Relaxed point defects in Na3Ag2Lu5O10 (R-3m)

Each is one defect in a periodic cell, named by the atoms that it adds and removes. Nearby atoms may have rearranged, and its site needn't be the most stable one. Unless it was free, the lattice is the bulk crystal's, which may come from another functional.

One interstitial He atom (Ag6HeLu15Na9O30), relaxed in r2SCAN with the lattice free:
61
Lattice="0 5.8211 -0.0007 -5.041 -8.7317 0.0011 0 -1.9439 28.9489" pbc="T T T"
Na -3.361 -5.82 0.005
Na -5.037 -2.91 0.005
Na -1.679 2.907 0.004
O -5.039 -6.794 1.577
O -3.359 -3.883 1.577
O -1.679 -0.973 1.585
Lu -3.356 -1.941 2.736
Lu -1.679 0.964 2.735
Lu -0.001 3.88 2.735
O -5.021 -8.724 3.811
O -3.377 -5.813 3.81
O -1.679 -2.934 3.81
Ag -3.711 -5.623 5.876
Ag -4.688 -2.713 5.876
Ag -1.679 2.498 5.875
He -1.679 -0.977 6.183
O -5.019 -8.726 7.951
O -3.379 -5.816 7.95
O -1.679 -2.941 7.95
Lu -3.357 -1.945 9.027
Lu -1.679 0.962 9.026
Lu -0.001 3.876 9.026
O -5.039 -6.797 10.188
O -3.359 -3.887 10.187
O -1.679 -0.976 10.176
Na -5.037 -8.736 11.756
Na -3.362 -5.826 11.756
Na -1.679 -2.919 11.756
O -5.04 -4.855 13.332
O -3.359 -1.945 13.332
O -1.679 0.965 13.331
Lu -5.039 -6.796 14.482
Lu -3.359 -3.885 14.482
Lu -1.679 -0.975 14.481
O -5.039 -8.735 15.634
O -3.359 -5.825 15.633
O -1.679 -2.915 15.633
Na -5.039 -4.85 17.208
Na -3.359 -1.94 17.207
Na -1.679 0.971 17.207
O -5.039 -6.792 18.784
O -3.359 -3.881 18.784
O -1.679 -0.971 18.783
Lu -5.039 -8.732 19.941
Lu -3.359 -5.821 19.941
Lu -1.679 -2.911 19.94
O -5.039 -4.851 21.011
O -3.359 -1.94 21.01
O -1.679 0.97 21.01
Ag -5.039 -4.853 23.082
Ag -3.359 -1.943 23.081
Ag -1.679 0.968 23.081
O -5.039 -4.854 25.153
O -3.359 -1.943 25.152
O -1.679 0.967 25.152
Lu -5.039 -8.734 26.223
Lu -3.359 -5.824 26.222
Lu -1.679 -2.913 26.222
O -5.04 -6.794 27.38
O -3.359 -3.884 27.379
O -1.679 -0.973 27.379
